Relaxed crystal structures

K2C2N8·2H2O (P21/c), relaxed in r2SCAN+rVV10:
{"group": "P2_1/c", "cell": {"a": 3.773, "b": 11.276, "c": 9.631, "beta": 92.49}, "sites": [["K", "4e", 0.2409, 0.0961, 0.1674], ["C", "4e", 0.0831, 0.5574, 0.9948], ["O", "4e", 0.2755, 0.0802, 0.8749], ["N", "4e", 0.1129, 0.6171, 0.8758], ["N", "4e", 0.2267, 0.6176, 0.1031], ["N", "4e", 0.2798, 0.7175, 0.9124], ["N", "4e", 0.3458, 0.7174, 0.0474], ["H", "4e", 0.1391, 0.0989, 0.7881], ["H", "4e", 0.4229, 0.1515, 0.8904]]}

MgCO3·5H2O (P-1), relaxed in r2SCAN+rVV10:
{"group": "P-1", "cell": {"a": 6.045, "b": 9.139, "c": 5.858, "alpha": 86.68, "beta": 100.34, "gamma": 100.16}, "sites": [["Mg", "1a", 0, 0, 0], ["Mg", "1e", 0.5, 0.5, 0], ["C", "2i", 0.0829, 0.2807, 0.7123], ["O", "2i", 0.9389, 0.2049, 0.8314], ["O", "2i", 0.289, 0.3278, 0.8136], ["O", "2i", 1.0239, 0.303, 0.4943], ["O", "2i", 0.8437, 0.0421, 0.2659], ["O", "2i", 0.3095, 0.1075, 0.1566], ["O", "2i", 0.371, 0.4342, 0.3008], ["O", "2i", 0.7435, 0.3677, 0.0982], ["O", "2i", 0.5113, 0.1623, 0.5983], ["H", "2i", 0.9007, 0.1271, 0.3666], ["H", "2i", 0.6929, -0.0039, 0.2956], ["H", "2i", 0.3406, 0.2017, 0.0718], ["H", "2i", 0.3824, 0.1252, 0.3187], ["H", "2i", 0.2269, 0.3864, 0.3549], ["H", "2i", 0.4872, 0.405, 0.4224], ["H", "2i", 0.8132, 0.3113, 1.0012], ["H", "2i", 0.8187, 0.3501, 0.2569], ["H", "2i", 0.6728, 0.1703, 0.6746], ["H", "2i", 0.4466, 0.2304, 0.6812]]}

MgCO3·5H2O (P-1), relaxed in r2SCAN+rVV10:
{"group": "P-1", "cell": {"a": 6.323, "b": 10.154, "c": 5.5, "alpha": 78.93, "beta": 117.8, "gamma": 104.3}, "sites": [["Mg", "1a", 0, 0, 0], ["Mg", "1e", 0.5, 0.5, 0], ["C", "2i", 0.036, 0.2929, 0.7249], ["O", "2i", 0.9546, 0.1658, 0.6989], ["O", "2i", 0.2565, 0.3442, 0.7557], ["O", "2i", 0.9054, 0.3729, 0.7221], ["O", "2i", 0.8463, 0.0794, 0.1933], ["O", "2i", 0.3448, 0.1003, 0.2337], ["O", "2i", 0.4602, 0.3862, 0.3368], ["O", "2i", 0.7842, 0.4002, 0.1139], ["O", "2i", 0.4438, 0.1404, 0.7391], ["H", "2i", 0.9116, 0.1267, 0.3598], ["H", "2i", 0.7322, -0.0027, 0.2243], ["H", "2i", 0.3838, 0.1948, 0.1705], ["H", "2i", 0.3964, 0.1062, 0.4317], ["H", "2i", 0.3618, 0.3887, 0.4274], ["H", "2i", 0.6207, 0.3683, 0.4867], ["H", "2i", 0.819, 0.3739, 0.9753], ["H", "2i", 0.9218, 0.4753, 0.203], ["H", "2i", 0.6041, 0.1379, 0.8961], ["H", "2i", 0.3796, 0.2174, 0.7521]]}

NiCO3·5H2O (P-1), relaxed in r2SCAN+rVV10:
{"group": "P-1", "cell": {"a": 6.215, "b": 10.082, "c": 5.495, "alpha": 78.26, "beta": 117.7, "gamma": 104.95}, "sites": [["Ni", "1a", 0, 0, 0], ["Ni", "1e", 0.5, 0.5, 0], ["C", "2i", 0.0324, 0.2918, 0.7253], ["O", "2i", 0.943, 0.1649, 0.6868], ["O", "2i", 0.2603, 0.3416, 0.7626], ["O", "2i", 0.903, 0.373, 0.7255], ["O", "2i", 0.847, 0.0829, 0.183], ["O", "2i", 0.3495, 0.0997, 0.2221], ["O", "2i", 0.4505, 0.3851, 0.3314], ["O", "2i", 0.7847, 0.3973, 0.1251], ["O", "2i", 0.437, 0.1376, 0.7232], ["H", "2i", 0.9233, 0.1305, 0.3504], ["H", "2i", 0.7333, 0, 0.2232], ["H", "2i", 0.38, 0.1954, 0.1515], ["H", "2i", 0.3923, 0.1069, 0.4175], ["H", "2i", 0.3554, 0.3973, 0.4211], ["H", "2i", 0.6137, 0.3682, 0.4819], ["H", "2i", 0.8125, 0.3728, 0.979], ["H", "2i", 0.9229, 0.4762, 0.205], ["H", "2i", 0.6027, 0.1358, 0.8749], ["H", "2i", 0.3763, 0.2152, 0.7415]]}

ZnCO3·5H2O (P-1), relaxed in r2SCAN+rVV10:
{"group": "P-1", "cell": {"a": 6.267, "b": 10.154, "c": 5.51, "alpha": 79.22, "beta": 118.05, "gamma": 104.32}, "sites": [["Zn", "1a", 0, 0, 0], ["Zn", "1e", 0.5, 0.5, 0], ["C", "2i", 0.0319, 0.2935, 0.7202], ["O", "2i", 0.9454, 0.1671, 0.6867], ["O", "2i", 0.2547, 0.3434, 0.7483], ["O", "2i", 0.9048, 0.374, 0.7255], ["O", "2i", 0.8438, 0.0818, 0.1898], ["O", "2i", 0.3499, 0.0998, 0.231], ["O", "2i", 0.4505, 0.382, 0.3349], ["O", "2i", 0.7871, 0.3972, 0.1233], ["O", "2i", 0.439, 0.1382, 0.7321], ["H", "2i", 0.9145, 0.1288, 0.3587], ["H", "2i", 0.7322, -0.0014, 0.2238], ["H", "2i", 0.3788, 0.1953, 0.1682], ["H", "2i", 0.3944, 0.105, 0.4279], ["H", "2i", 0.3538, 0.3898, 0.4251], ["H", "2i", 0.6147, 0.3677, 0.4853], ["H", "2i", 0.8156, 0.373, 0.9776], ["H", "2i", 0.9237, 0.4755, 0.2055], ["H", "2i", 0.6017, 0.1366, 0.8895], ["H", "2i", 0.3751, 0.2158, 0.7443]]}

NiCO3·5H2O (P-1), relaxed in r2SCAN+rVV10:
{"group": "P-1", "cell": {"a": 5.766, "b": 8.794, "c": 6.284, "alpha": 88.72, "beta": 107.83, "gamma": 95.88}, "sites": [["Ni", "1a", 0, 0, 0], ["Ni", "1e", 0.5, 0.5, 0], ["C", "2i", 0.0912, 0.2688, 0.7506], ["O", "2i", 0.9377, 0.2126, 0.8536], ["O", "2i", 0.323, 0.2914, 0.8643], ["O", "2i", 0.0215, 0.2949, 0.544], ["O", "2i", 0.8657, 0.048, 0.2568], ["O", "2i", 0.36, 0.0778, 0.158], ["O", "2i", 0.3772, 0.4602, 0.2678], ["O", "2i", 0.8243, 0.4031, 0.1379], ["O", "2i", 0.5023, 0.2188, 0.5374], ["H", "2i", 0.936, 0.1272, 0.3728], ["H", "2i", 0.6874, 1.0481, 0.2141], ["H", "2i", 0.3666, 0.1706, 0.063], ["H", "2i", 0.3944, 0.1182, 0.3129], ["H", "2i", 0.2006, 0.4504, 0.2342], ["H", "2i", 0.4384, 0.3801, 0.3781], ["H", "2i", 0.8541, 0.3231, 0.0444], ["H", "2i", 0.8642, 0.3662, 0.2924], ["H", "2i", 0.6716, 0.2108, 0.633], ["H", "2i", 0.4213, 0.245, 0.6468]]}

CaCO3·5H2O (Cc), relaxed in r2SCAN+rVV10:
{"group": "Cc", "cell": {"a": 8.753, "b": 8.143, "c": 10.818, "beta": 112.75}, "sites": [["Ca", "4a", 0.519, 0.6669, 0.2616], ["C", "4a", 0.4844, 0.3234, 0.2459], ["O", "4a", 0.4586, 0.1682, 0.2388], ["O", "4a", 0.5128, 0.4019, 0.1537], ["O", "4a", 0.4766, 0.4075, 0.3448], ["O", "4a", 0.6093, 0.7345, 0.0848], ["O", "4a", 0.3739, 0.7311, 0.4025], ["O", "4a", 0.7969, 0.5666, 0.3854], ["O", "4a", 0.6741, 0.9055, 0.3643], ["O", "4a", 0.3167, 0.8719, 0.1376], ["H", "4a", 0.5604, 0.6816, 0.9955], ["H", "4a", 0.7276, 0.719, 0.113], ["H", "4a", 0.4214, 0.69, 0.4953], ["H", "4a", 0.3509, 0.848, 0.4067], ["H", "4a", 0.8762, 0.6142, 0.3502], ["H", "4a", 0.8247, 0.6061, 0.477], ["H", "4a", 0.6279, 1.0151, 0.3403], ["H", "4a", 0.7848, 0.9125, 0.362], ["H", "4a", 0.3667, 0.9799, 0.167], ["H", "4a", 0.2064, 0.8767, 0.1423]]}

LiAl(CO3)2·10H2O (P-1), relaxed in r2SCAN+rVV10:
{"group": "P-1", "cell": {"a": 5.927, "b": 9.296, "c": 5.753, "alpha": 83.79, "beta": 111.25, "gamma": 102.46}, "sites": [["Al", "1a", 0, 0, 0], ["Li", "1e", 0.5, 0.5, 0], ["C", "2i", 0.0123, 0.2902, 0.7362], ["O", "2i", 0.9079, 0.1533, 0.7675], ["O", "2i", 0.2414, 0.3227, 0.769], ["O", "2i", 0.8777, 0.3883, 0.6782], ["O", "2i", 0.8864, 0.084, 0.2203], ["O", "2i", 0.3192, 0.1096, 0.1545], ["O", "2i", 0.4183, 0.3989, 0.2988], ["O", "2i", 0.7819, 0.3644, 0.1101], ["O", "2i", 0.4114, 0.1224, 0.6241], ["H", "2i", 0.8439, 0.183, 0.1843], ["H", "2i", 0.7624, 1.0182, 0.2823], ["H", "2i", 0.3488, 0.2085, 0.0815], ["H", "2i", 0.3562, 0.122, 0.3382], ["H", "2i", 0.3188, 0.4138, 0.3917], ["H", "2i", 0.5736, 0.3825, 0.4271], ["H", "2i", 0.8052, 0.3795, 0.9475], ["H", "2i", 0.906, 0.4421, 0.2155], ["H", "2i", 0.5926, 0.1368, 0.6985], ["H", "2i", 0.3569, 0.2035, 0.6767]]}

MgCO3·5H2O (P-1), relaxed in r2SCAN+rVV10:
{"group": "P-1", "cell": {"a": 6.067, "b": 9.726, "c": 6.035, "alpha": 81.1, "beta": 114.72, "gamma": 101.86}, "sites": [["Mg", "1a", 0, 0, 0], ["Mg", "1e", 0.5, 0.5, 0], ["C", "2i", 0.0169, 0.3031, 0.7553], ["O", "2i", 0.9135, 0.1761, 0.7582], ["O", "2i", 0.2505, 0.3358, 0.8124], ["O", "2i", 0.8869, 0.4046, 0.6995], ["O", "2i", 0.8605, 0.0769, 0.2107], ["O", "2i", 0.3392, 0.109, 0.1961], ["O", "2i", 0.4636, 0.4062, 0.3159], ["O", "2i", 0.7812, 0.3821, 0.0944], ["O", "2i", 0.4165, 0.1447, 0.6539], ["H", "2i", 0.8167, 0.1694, 0.1915], ["H", "2i", 0.7445, 1.0104, 0.2661], ["H", "2i", 0.3659, 0.2006, 0.1136], ["H", "2i", 0.3582, 0.1283, 0.3598], ["H", "2i", 0.3396, 0.4049, 0.3767], ["H", "2i", 0.617, 0.393, 0.4627], ["H", "2i", 0.8108, 0.3838, 0.9445], ["H", "2i", 0.9201, 0.4509, 0.1976], ["H", "2i", 0.5963, 0.156, 0.7198], ["H", "2i", 0.3683, 0.2162, 0.7154]]}

LiAl(CO3)2·10H2O (P-1), relaxed in r2SCAN+rVV10:
{"group": "P-1", "cell": {"a": 6.065, "b": 9.086, "c": 5.729, "alpha": 89.68, "beta": 98.7, "gamma": 101.2}, "sites": [["Al", "1a", 0, 0, 0], ["Li", "1e", 0.5, 0.5, 0], ["C", "2i", 0.065, 0.2604, 0.7127], ["O", "2i", 0.9231, 0.1668, 0.825], ["O", "2i", 0.2647, 0.3128, 0.8155], ["O", "2i", 0.9947, 0.2907, 0.5006], ["O", "2i", 0.8414, 0.0479, 0.242], ["O", "2i", 0.271, 0.122, 0.1476], ["O", "2i", 0.3394, 0.4628, 0.3026], ["O", "2i", 0.6986, 0.3533, 0.12], ["O", "2i", 0.4881, 0.1482, 0.5963], ["H", "2i", 0.895, 0.1392, 0.3475], ["H", "2i", 0.7029, -0.014, 0.2887], ["H", "2i", 0.3103, 0.2168, 0.0615], ["H", "2i", 0.3582, 0.1288, 0.3084], ["H", "2i", 0.2005, 0.4095, 0.3576], ["H", "2i", 0.457, 0.4221, 0.3997], ["H", "2i", 0.7745, 0.3008, 1.0198], ["H", "2i", 0.7845, 0.35, 0.2766], ["H", "2i", 0.6488, 0.152, 0.6635], ["H", "2i", 0.4413, 0.2315, 0.6736]]}

LiAl(CO3)2·10H2O (P-1), relaxed in r2SCAN+rVV10:
{"group": "P-1", "cell": {"a": 6.274, "b": 9.875, "c": 5.89, "alpha": 81.29, "beta": 122.11, "gamma": 104.42}, "sites": [["Li", "1a", 0, 0, 0], ["Al", "1e", 0.5, 0.5, 0], ["C", "2i", 0.0096, 0.3087, 0.6906], ["O", "2i", 0.9064, 0.1877, 0.6023], ["O", "2i", 0.2518, 0.359, 0.7635], ["O", "2i", 0.8883, 0.3899, 0.7139], ["O", "2i", 0.8561, 0.0856, 0.1635], ["O", "2i", 0.3608, 0.1216, 0.2579], ["O", "2i", 0.4534, 0.4001, 0.2782], ["O", "2i", 0.7606, 0.3993, 0.0841], ["O", "2i", 0.414, 0.1385, 0.732], ["H", "2i", 0.9234, 0.1431, 0.3177], ["H", "2i", 0.7651, -0.0023, 0.208], ["H", "2i", 0.5427, 0.128, 0.3261], ["H", "2i", 0.3631, 0.1172, 0.4286], ["H", "2i", 0.3905, 0.2982, 0.2433], ["H", "2i", 0.6178, 0.4031, 0.4558], ["H", "2i", 0.7719, 0.3766, 0.9345], ["H", "2i", 0.9252, 0.4731, 0.1838], ["H", "2i", 0.5895, 0.1356, 0.8841], ["H", "2i", 0.3624, 0.2211, 0.7498]]}

NaAl(CO3)2·10H2O (P-1), relaxed in r2SCAN+rVV10:
{"group": "P-1", "cell": {"a": 6.438, "b": 10.082, "c": 5.985, "alpha": 79.11, "beta": 123.04, "gamma": 104.9}, "sites": [["Na", "1a", 0, 0, 0], ["Al", "1e", 0.5, 0.5, 0], ["C", "2i", 0.0181, 0.3121, 0.7159], ["O", "2i", 0.9185, 0.1916, 0.6413], ["O", "2i", 0.2531, 0.3603, 0.7807], ["O", "2i", 0.8993, 0.3925, 0.7314], ["O", "2i", 0.8539, 0.0939, 0.203], ["O", "2i", 0.3928, 0.1342, 0.3032], ["O", "2i", 0.469, 0.405, 0.2891], ["O", "2i", 0.7568, 0.4006, 0.0877], ["O", "2i", 0.4206, 0.1457, 0.7602], ["H", "2i", 0.913, 0.1443, 0.3578], ["H", "2i", 0.7662, 1.0029, 0.235], ["H", "2i", 0.5749, 0.1418, 0.3881], ["H", "2i", 0.3817, 0.1288, 0.4634], ["H", "2i", 0.4126, 0.3037, 0.2676], ["H", "2i", 0.6308, 0.4104, 0.4655], ["H", "2i", 0.7632, 0.3753, 0.9416], ["H", "2i", 0.9179, 0.4734, 0.1773], ["H", "2i", 0.5881, 0.1409, 0.9228], ["H", "2i", 0.3604, 0.223, 0.7727]]}

LiGa(CO3)2·10H2O (P-1), relaxed in r2SCAN+rVV10:
{"group": "P-1", "cell": {"a": 5.946, "b": 9.351, "c": 5.768, "alpha": 83.86, "beta": 111.04, "gamma": 102.66}, "sites": [["Ga", "1a", 0, 0, 0], ["Li", "1e", 0.5, 0.5, 0], ["C", "2i", 0.0094, 0.2927, 0.7349], ["O", "2i", 0.8969, 0.1571, 0.7599], ["O", "2i", 0.2387, 0.3219, 0.773], ["O", "2i", 0.8797, 0.3921, 0.6765], ["O", "2i", 0.8904, 0.0889, 0.2332], ["O", "2i", 0.3327, 0.112, 0.155], ["O", "2i", 0.4196, 0.3995, 0.2996], ["O", "2i", 0.7781, 0.3653, 0.1059], ["O", "2i", 0.4072, 0.1231, 0.6204], ["H", "2i", 0.8394, 0.1847, 0.1852], ["H", "2i", 0.7643, 0.0212, 0.2897], ["H", "2i", 0.3511, 0.2104, 0.0783], ["H", "2i", 0.3609, 0.125, 0.3363], ["H", "2i", 0.3196, 0.4147, 0.3912], ["H", "2i", 0.5739, 0.3838, 0.4277], ["H", "2i", 0.8028, 0.3809, 0.9445], ["H", "2i", 0.903, 0.4418, 0.2126], ["H", "2i", 0.5881, 0.1392, 0.6947], ["H", "2i", 0.3509, 0.2025, 0.6731]]}

ZnCO3·5H2O (P-1), relaxed in r2SCAN+rVV10:
{"group": "P-1", "cell": {"a": 5.803, "b": 8.881, "c": 6.333, "alpha": 88.67, "beta": 108.25, "gamma": 95.53}, "sites": [["Zn", "1a", 0, 0, 0], ["Zn", "1e", 0.5, 0.5, 0], ["C", "2i", 0.09, 0.2674, 0.7491], ["O", "2i", 0.9383, 0.2151, 0.853], ["O", "2i", 0.3208, 0.2898, 0.8615], ["O", "2i", 0.0187, 0.2902, 0.5425], ["O", "2i", 0.8631, 0.0487, 0.2579], ["O", "2i", 0.3633, 0.0802, 0.1605], ["O", "2i", 0.3771, 0.4591, 0.2681], ["O", "2i", 0.8326, 0.4024, 0.1399], ["O", "2i", 0.5018, 0.2211, 0.5375], ["H", "2i", 0.9326, 0.1257, 0.3754], ["H", "2i", 0.6856, 0.0483, 0.2164], ["H", "2i", 0.367, 0.1708, 0.0636], ["H", "2i", 0.3975, 0.1216, 0.3136], ["H", "2i", 0.2013, 0.4513, 0.2342], ["H", "2i", 0.4378, 0.3802, 0.3796], ["H", "2i", 0.8624, 0.3244, 0.0456], ["H", "2i", 0.8731, 0.3639, 0.2929], ["H", "2i", 0.6709, 0.2144, 0.6332], ["H", "2i", 0.4192, 0.2447, 0.6452]]}

LiAl(CO3)2·10H2O (P-1), relaxed in r2SCAN+rVV10:
{"group": "P-1", "cell": {"a": 5.594, "b": 8.878, "c": 6.686, "alpha": 86.49, "beta": 113.9, "gamma": 91.98}, "sites": [["Li", "1a", 0, 0, 0], ["Al", "1e", 0.5, 0.5, 0], ["C", "2i", 0.0852, 0.2992, 0.7562], ["O", "2i", 0.903, 0.2834, 0.8255], ["O", "2i", 0.3273, 0.3159, 0.8976], ["O", "2i", 0.0391, 0.2936, 0.5546], ["O", "2i", 0.9109, 0.0413, 0.2529], ["O", "2i", 0.3857, 0.0618, 0.1557], ["O", "2i", 0.4319, 0.4762, 0.2552], ["O", "2i", 0.8154, 0.3931, 0.1462], ["O", "2i", 0.4512, 0.2323, 0.4878], ["H", "2i", 0.9844, 0.0957, 0.3859], ["H", "2i", 0.7218, 0.0386, 0.2154], ["H", "2i", 0.3813, 0.1539, 0.0643], ["H", "2i", 0.4049, 0.1033, 0.2944], ["H", "2i", 0.3067, 0.5464, 0.2647], ["H", "2i", 0.4345, 0.378, 0.3424], ["H", "2i", 0.881, 0.3338, 0.058], ["H", "2i", 0.8804, 0.3541, 0.3008], ["H", "2i", 0.6199, 0.2346, 0.6177], ["H", "2i", 0.3108, 0.254, 0.5377]]}

ZnCO3·5H2O (P21/c), relaxed in r2SCAN+rVV10:
{"group": "P2_1/c", "cell": {"a": 7.225, "b": 7.462, "c": 12.394, "beta": 100.95}, "sites": [["Zn", "2a", 0, 0, 0], ["Zn", "2d", 0.5, 0, 0.5], ["H", "4e", 0.0231, 0.1666, 0.1896], ["H", "4e", 0.0897, 0.6574, 0.0517], ["H", "4e", 0.0992, 0.0111, 0.8016], ["H", "4e", 0.1212, 0.192, 0.4296], ["H", "4e", 0.2546, 0.0616, 0.6398], ["H", "4e", 0.3064, 0.703, 0.4046], ["H", "4e", 0.3586, 0.58, 0.6201], ["H", "4e", 0.3607, 0.6266, 0.1468], ["H", "4e", 0.3782, 0.1004, 0.0599], ["H", "4e", 0.4486, 0.7211, 0.8341], ["C", "4e", 0.338, 0.2417, 0.3024], ["O", "4e", 0.0212, 0.2358, 0.4679], ["O", "4e", 0.0776, 0.5874, 0.3503], ["O", "4e", 0.1971, 0.1891, 0.7368], ["O", "4e", 0.2908, 0.0015, 0.0642], ["O", "4e", 0.2898, 0.5379, 0.0933], ["O", "4e", 0.3106, 0.142, 0.3821], ["O", "4e", 0.43, 0.7394, 0.9113], ["O", "4e", 0.4922, 0.7259, 0.7121]]}

ZnCO3·5H2O (P-1), relaxed in r2SCAN+rVV10:
{"group": "P-1", "cell": {"a": 6.437, "b": 9.51, "c": 6.228, "alpha": 81.97, "beta": 125.14, "gamma": 101.89}, "sites": [["Zn", "1a", 0, 0, 0], ["Zn", "1e", 0.5, 0.5, 0], ["C", "2i", 0.0041, 0.2876, 0.7344], ["O", "2i", 0.9052, 0.1538, 0.7004], ["O", "2i", 0.2238, 0.3294, 0.7649], ["O", "2i", 0.8863, 0.381, 0.7361], ["O", "2i", 0.8424, 0.0983, 0.1436], ["O", "2i", 0.3562, 0.1249, 0.2752], ["O", "2i", 0.4468, 0.4154, 0.2865], ["O", "2i", 0.8054, 0.3754, 0.1187], ["O", "2i", 0.3656, 0.1173, 0.6928], ["H", "2i", 0.8713, 0.1975, 0.1955], ["H", "2i", 0.7949, 1.0274, 0.2472], ["H", "2i", 0.5325, 0.1125, 0.3505], ["H", "2i", 0.354, 0.1219, 0.4374], ["H", "2i", 0.3897, 0.312, 0.2551], ["H", "2i", 0.6098, 0.4176, 0.4628], ["H", "2i", 0.8009, 0.3735, 0.9576], ["H", "2i", 0.9471, 0.4583, 0.2101], ["H", "2i", 0.5446, 0.117, 0.8433], ["H", "2i", 0.3083, 0.202, 0.7182]]}
